Relaxed structures from a DFT study of BHOC(CF3)(CHC(CF3)(O)) adsorbed on Ru(0001)

They can include metastable forms and reference structures, such as a clean host or a free molecule. Learned potentials proposed many of the starting structures, and made any amorphous part.

A slab (BC5F6H2O2Ru100), relaxed in rev-vdW-DF2 with the first 50 atoms held:
116
Lattice="13.5531 0 0 -6.7765 11.7373 0 0 0 25" pbc="T T F"
Ru 0 1.565 6
Ru 2.711 1.565 6
Ru 5.421 1.565 6
Ru 8.132 1.565 6
Ru 10.842 1.565 6
Ru -1.355 3.912 6
Ru 1.355 3.912 6
Ru 4.066 3.912 6
Ru 6.777 3.912 6
Ru 9.487 3.912 6
Ru -2.711 6.26 6
Ru 0 6.26 6
Ru 2.711 6.26 6
Ru 5.421 6.26 6
Ru 8.132 6.26 6
Ru -4.066 8.607 6
Ru -1.355 8.607 6
Ru 1.355 8.607 6
Ru 4.066 8.607 6
Ru 6.776 8.607 6
Ru -5.421 10.955 6
Ru -2.711 10.955 6
Ru 0 10.955 6
Ru 2.711 10.955 6
Ru 5.421 10.955 6
Ru 1.355 0.782 8.138
Ru 4.066 0.782 8.138
Ru 6.777 0.782 8.138
Ru 9.487 0.782 8.138
Ru 12.198 0.782 8.138
Ru 0 3.13 8.138
Ru 2.711 3.13 8.138
Ru 5.421 3.13 8.138
Ru 8.132 3.13 8.138
Ru 10.843 3.13 8.138
Ru -1.355 5.477 8.138
Ru 1.355 5.477 8.138
Ru 4.066 5.477 8.138
Ru 6.777 5.477 8.138
Ru 9.487 5.477 8.138
Ru -2.711 7.825 8.138
Ru 0 7.825 8.138
Ru 2.711 7.825 8.138
Ru 5.421 7.825 8.138
Ru 8.132 7.825 8.138
Ru -4.066 10.172 8.138
Ru -1.355 10.172 8.138
Ru 1.355 10.172 8.138
Ru 4.066 10.172 8.138
Ru 6.777 10.172 8.138
Ru 6.762 3.936 10.245
Ru 0.002 10.935 10.246
Ru 10.828 1.549 10.283
Ru 0.002 1.563 10.277
Ru 2.707 1.569 10.285
Ru 5.419 1.559 10.271
Ru 8.145 1.55 10.257
Ru -1.359 3.923 10.265
Ru 1.362 3.911 10.274
Ru 4.057 3.914 10.278
Ru 9.498 3.91 10.269
Ru -2.713 6.263 10.282
Ru 0.001 6.26 10.28
Ru 2.711 6.264 10.278
Ru 5.413 6.266 10.277
Ru 8.135 6.261 10.285
Ru -4.066 8.607 10.273
Ru -1.365 8.601 10.286
Ru 1.359 8.603 10.283
Ru 4.064 8.615 10.283
Ru 6.782 8.611 10.28
Ru -5.423 10.955 10.274
Ru -2.712 10.957 10.28
Ru 2.708 10.96 10.266
Ru 5.419 10.952 10.275
Ru 1.353 0.779 12.341
Ru 4.04 0.774 12.342
Ru 6.764 0.761 12.346
Ru 12.223 0.779 12.343
Ru 0.01 3.136 12.333
Ru 2.702 3.139 12.338
Ru 8.01 3.138 12.331
Ru 10.958 3.093 12.337
Ru -1.323 5.488 12.337
Ru 1.356 5.474 12.339
Ru 4.063 5.485 12.339
Ru 6.738 5.544 12.329
Ru -2.709 7.834 12.344
Ru 0.005 7.833 12.34
Ru 2.716 7.822 12.343
Ru 5.416 7.845 12.342
Ru 8.129 7.838 12.342
Ru -1.364 10.144 12.336
Ru 1.362 10.141 12.325
Ru -4.065 10.172 12.341
Ru 4.071 10.175 12.345
Ru 6.783 10.164 12.343
Ru 5.452 3.15 12.369
Ru 9.497 5.476 12.438
Ru 9.494 0.821 12.502
B 9.489 3.794 13.79
O 6.781 2.84 14.109
H 9.451 5.101 14.183
C 6.864 1.472 14.349
C 8.182 0.851 14.491
C 9.476 1.504 14.569
O 9.557 2.904 14.854
H 1.372 11.585 14.924
F 4.554 1.324 15.008
F 11.757 1.195 15.233
C 5.835 1.01 15.375
F 3.641 11.209 15.421
C 10.475 0.826 15.504
F -0.902 11.406 15.566
F 6.042 1.601 16.573
F 10.239 1.156 16.794

A slab (BC5F6H2O2Ru100), relaxed in rev-vdW-DF2 with the first 50 atoms held:
116
Lattice="13.5531 0 0 -6.7765 11.7373 0 0 0 25" pbc="T T F"
Ru 0 1.565 6
Ru 2.711 1.565 6
Ru 5.421 1.565 6
Ru 8.132 1.565 6
Ru 10.842 1.565 6
Ru -1.355 3.912 6
Ru 1.355 3.912 6
Ru 4.066 3.912 6
Ru 6.777 3.912 6
Ru 9.487 3.912 6
Ru -2.711 6.26 6
Ru 0 6.26 6
Ru 2.711 6.26 6
Ru 5.421 6.26 6
Ru 8.132 6.26 6
Ru -4.066 8.607 6
Ru -1.355 8.607 6
Ru 1.355 8.607 6
Ru 4.066 8.607 6
Ru 6.776 8.607 6
Ru -5.421 10.955 6
Ru -2.711 10.955 6
Ru 0 10.955 6
Ru 2.711 10.955 6
Ru 5.421 10.955 6
Ru 1.355 0.782 8.138
Ru 4.066 0.782 8.138
Ru 6.777 0.782 8.138
Ru 9.487 0.782 8.138
Ru 12.198 0.782 8.138
Ru 0 3.13 8.138
Ru 2.711 3.13 8.138
Ru 5.421 3.13 8.138
Ru 8.132 3.13 8.138
Ru 10.843 3.13 8.138
Ru -1.355 5.477 8.138
Ru 1.355 5.477 8.138
Ru 4.066 5.477 8.138
Ru 6.777 5.477 8.138
Ru 9.487 5.477 8.138
Ru -2.711 7.825 8.138
Ru 0 7.825 8.138
Ru 2.711 7.825 8.138
Ru 5.421 7.825 8.138
Ru 8.132 7.825 8.138
Ru -4.066 10.172 8.138
Ru -1.355 10.172 8.138
Ru 1.355 10.172 8.138
Ru 4.066 10.172 8.138
Ru 6.777 10.172 8.138
Ru 2.705 10.976 10.249
Ru -0.003 1.57 10.282
Ru 2.71 1.57 10.278
Ru 5.417 1.568 10.278
Ru 8.126 1.574 10.287
Ru 10.841 1.568 10.282
Ru -1.353 3.91 10.265
Ru 1.352 3.912 10.281
Ru 4.066 3.917 10.279
Ru 6.77 3.912 10.274
Ru 9.491 3.909 10.278
Ru -2.708 6.268 10.28
Ru 0.004 6.262 10.274
Ru 2.712 6.256 10.277
Ru 5.426 6.268 10.268
Ru 8.131 6.258 10.277
Ru -4.07 8.601 10.283
Ru -1.355 8.609 10.28
Ru 1.349 8.609 10.272
Ru 4.065 8.604 10.265
Ru 6.782 8.596 10.28
Ru 5.41 10.949 10.256
Ru -5.409 10.963 10.272
Ru -2.71 10.954 10.277
Ru -0.008 10.957 10.267
Ru 1.397 0.81 12.335
Ru 4.062 0.783 12.342
Ru 6.773 0.775 12.336
Ru 9.45 0.804 12.338
Ru 0.004 3.144 12.342
Ru 2.718 3.141 12.343
Ru 5.408 3.111 12.334
Ru 8.13 3.106 12.331
Ru 10.846 3.126 12.33
Ru -1.334 5.475 12.331
Ru 1.361 5.475 12.343
Ru 4.048 5.489 12.338
Ru 9.541 5.454 12.33
Ru -2.679 7.84 12.341
Ru 0.003 7.824 12.339
Ru 2.698 7.826 12.334
Ru -4.034 10.192 12.335
Ru -1.354 10.179 12.341
Ru 1.352 10.178 12.335
Ru 6.852 10.169 12.318
Ru 12.205 0.806 12.414
Ru 6.77 5.476 12.364
Ru 5.411 7.9 12.403
Ru 3.941 10.141 12.354
Ru 8.167 7.805 12.496
B 5.29 10.883 13.764
H 12.165 0.443 14.165
O 7.053 5.676 14.35
C 5.957 8.552 14.41
C 7.827 6.752 14.532
C 7.376 8.102 14.546
O 6.09 10.035 14.543
F 9.713 5.329 14.903
H 8.019 8.807 15.085
C 9.045 6.43 15.396
F -3.608 7.435 15.48
F 3.848 8.785 15.522
F 4.783 6.809 15.553
C 5.038 8.134 15.565
F 8.665 6.114 16.648
F 5.599 8.425 16.77

A slab (BC5F6H2O2Ru100), relaxed in rev-vdW-DF2 with the first 50 atoms held:
116
Lattice="13.5531 0 0 -6.7765 11.7373 0 0 0 25" pbc="T T F"
Ru 0 1.565 6
Ru 2.711 1.565 6
Ru 5.421 1.565 6
Ru 8.132 1.565 6
Ru 10.842 1.565 6
Ru -1.355 3.912 6
Ru 1.355 3.912 6
Ru 4.066 3.912 6
Ru 6.777 3.912 6
Ru 9.487 3.912 6
Ru -2.711 6.26 6
Ru 0 6.26 6
Ru 2.711 6.26 6
Ru 5.421 6.26 6
Ru 8.132 6.26 6
Ru -4.066 8.607 6
Ru -1.355 8.607 6
Ru 1.355 8.607 6
Ru 4.066 8.607 6
Ru 6.776 8.607 6
Ru -5.421 10.955 6
Ru -2.711 10.955 6
Ru 0 10.955 6
Ru 2.711 10.955 6
Ru 5.421 10.955 6
Ru 1.355 0.782 8.138
Ru 4.066 0.782 8.138
Ru 6.777 0.782 8.138
Ru 9.487 0.782 8.138
Ru 12.198 0.782 8.138
Ru 0 3.13 8.138
Ru 2.711 3.13 8.138
Ru 5.421 3.13 8.138
Ru 8.132 3.13 8.138
Ru 10.843 3.13 8.138
Ru -1.355 5.477 8.138
Ru 1.355 5.477 8.138
Ru 4.066 5.477 8.138
Ru 6.777 5.477 8.138
Ru 9.487 5.477 8.138
Ru -2.711 7.825 8.138
Ru 0 7.825 8.138
Ru 2.711 7.825 8.138
Ru 5.421 7.825 8.138
Ru 8.132 7.825 8.138
Ru -4.066 10.172 8.138
Ru -1.355 10.172 8.138
Ru 1.355 10.172 8.138
Ru 4.066 10.172 8.138
Ru 6.777 10.172 8.138
Ru -2.72 10.951 10.236
Ru -0.004 1.57 10.277
Ru 2.708 1.572 10.276
Ru 5.425 1.562 10.283
Ru 8.137 1.572 10.283
Ru 10.838 1.566 10.278
Ru -1.362 3.914 10.28
Ru 1.361 3.912 10.277
Ru 4.067 3.909 10.269
Ru 6.772 3.911 10.279
Ru 9.489 3.92 10.284
Ru -0.009 6.244 10.264
Ru -2.711 6.28 10.29
Ru 2.712 6.255 10.27
Ru 5.421 6.258 10.27
Ru 8.137 6.259 10.281
Ru -4.058 8.592 10.275
Ru -1.361 8.605 10.276
Ru 1.358 8.61 10.255
Ru 4.07 8.613 10.276
Ru 6.776 8.604 10.274
Ru -5.44 10.967 10.27
Ru 0.005 10.973 10.265
Ru 2.708 10.955 10.282
Ru 5.415 10.953 10.277
Ru 1.305 0.808 12.329
Ru 6.815 0.828 12.343
Ru 9.485 0.778 12.338
Ru 12.198 0.784 12.339
Ru -0.005 3.14 12.34
Ru 2.701 3.149 12.339
Ru 5.434 3.132 12.338
Ru 8.136 3.145 12.343
Ru 10.844 3.126 12.341
Ru -1.348 5.465 12.336
Ru 1.364 5.454 12.331
Ru 4.071 5.471 12.339
Ru 6.769 5.463 12.336
Ru 9.488 5.473 12.349
Ru 0.074 7.823 12.32
Ru 2.757 7.797 12.318
Ru 5.425 7.82 12.335
Ru 8.103 7.798 12.344
Ru -4.173 10.134 12.318
Ru 4.081 10.174 12.341
Ru 6.739 10.182 12.33
Ru 4.041 0.824 12.401
Ru 1.355 10.114 12.388
Ru -1.28 10.174 12.424
Ru -2.688 7.832 12.589
B -2.737 10.937 13.739
O 0.556 8.913 14.057
H 3.988 0.481 14.159
C -0.717 9.456 14.374
C -1.737 8.369 14.547
O -3.555 10.042 14.506
C -3.135 8.675 14.553
H -1.418 7.469 15.087
F 8.189 7.99 15.068
F 0.366 11.374 15.335
C -4.062 7.938 15.497
F -3.725 6.637 15.614
C -0.468 10.339 15.611
F -1.603 10.869 16.135
F 0.111 9.611 16.596
F -4.046 8.483 16.732

A slab (BC5F6H2O2Ru100), relaxed in rev-vdW-DF2 with the first 50 atoms held:
116
Lattice="13.5531 0 0 -6.7765 11.7373 0 0 0 25" pbc="T T F"
Ru 0 1.565 6
Ru 2.711 1.565 6
Ru 5.421 1.565 6
Ru 8.132 1.565 6
Ru 10.842 1.565 6
Ru -1.355 3.912 6
Ru 1.355 3.912 6
Ru 4.066 3.912 6
Ru 6.777 3.912 6
Ru 9.487 3.912 6
Ru -2.711 6.26 6
Ru 0 6.26 6
Ru 2.711 6.26 6
Ru 5.421 6.26 6
Ru 8.132 6.26 6
Ru -4.066 8.607 6
Ru -1.355 8.607 6
Ru 1.355 8.607 6
Ru 4.066 8.607 6
Ru 6.776 8.607 6
Ru -5.421 10.955 6
Ru -2.711 10.955 6
Ru 0 10.955 6
Ru 2.711 10.955 6
Ru 5.421 10.955 6
Ru 1.355 0.782 8.138
Ru 4.066 0.782 8.138
Ru 6.777 0.782 8.138
Ru 9.487 0.782 8.138
Ru 12.198 0.782 8.138
Ru 0 3.13 8.138
Ru 2.711 3.13 8.138
Ru 5.421 3.13 8.138
Ru 8.132 3.13 8.138
Ru 10.843 3.13 8.138
Ru -1.355 5.477 8.138
Ru 1.355 5.477 8.138
Ru 4.066 5.477 8.138
Ru 6.777 5.477 8.138
Ru 9.487 5.477 8.138
Ru -2.711 7.825 8.138
Ru 0 7.825 8.138
Ru 2.711 7.825 8.138
Ru 5.421 7.825 8.138
Ru 8.132 7.825 8.138
Ru -4.066 10.172 8.138
Ru -1.355 10.172 8.138
Ru 1.355 10.172 8.138
Ru 4.066 10.172 8.138
Ru 6.777 10.172 8.138
Ru 4.07 3.923 10.25
Ru 6.77 3.912 10.244
Ru 0.001 1.567 10.27
Ru 2.71 1.562 10.274
Ru 5.415 1.567 10.267
Ru 8.134 1.551 10.27
Ru 10.841 1.566 10.276
Ru -1.354 3.911 10.279
Ru 1.344 3.917 10.269
Ru 9.496 3.915 10.287
Ru 2.702 6.248 10.271
Ru -2.709 6.26 10.276
Ru -0.001 6.266 10.283
Ru 5.417 6.252 10.267
Ru 8.13 6.255 10.281
Ru -4.067 8.609 10.281
Ru -1.359 8.61 10.283
Ru 1.351 8.616 10.272
Ru 4.065 8.61 10.276
Ru 6.777 8.612 10.279
Ru 0 10.949 10.282
Ru -5.424 10.96 10.28
Ru -2.712 10.954 10.28
Ru 2.713 10.954 10.277
Ru 5.42 10.954 10.276
Ru 4.063 0.747 12.332
Ru 6.785 0.745 12.336
Ru 1.344 0.77 12.339
Ru 9.501 0.778 12.334
Ru 12.198 0.787 12.34
Ru -0.016 3.133 12.339
Ru 8.17 3.091 12.339
Ru 10.868 3.118 12.338
Ru -1.341 5.474 12.337
Ru 1.324 5.504 12.339
Ru -2.688 7.848 12.333
Ru 0.009 7.829 12.339
Ru 2.711 7.82 12.337
Ru 5.397 7.836 12.331
Ru 8.118 7.862 12.337
Ru -4.062 10.184 12.341
Ru -1.365 10.17 12.343
Ru 1.358 10.17 12.341
Ru 4.069 10.166 12.34
Ru 6.779 10.185 12.342
Ru 2.673 3.12 12.405
Ru 5.467 3.093 12.416
Ru 6.801 5.499 12.415
Ru 9.489 5.491 12.386
Ru 4.044 5.571 12.37
B 3.977 3.908 13.832
H 2.752 3.18 14.107
C 7.085 4.132 14.198
H 7.983 3.425 14.287
O 8.945 5.635 14.338
C 7.601 5.495 14.434
C 5.835 3.393 14.52
F 6.995 1.337 15.03
O 4.688 4.106 15.012
C 5.998 2.188 15.445
F 5.698 6.612 15.429
F 7.602 7.673 15.358
F 4.866 1.46 15.526
C 7.034 6.443 15.493
F 6.328 2.579 16.695
F 7.332 5.995 16.735
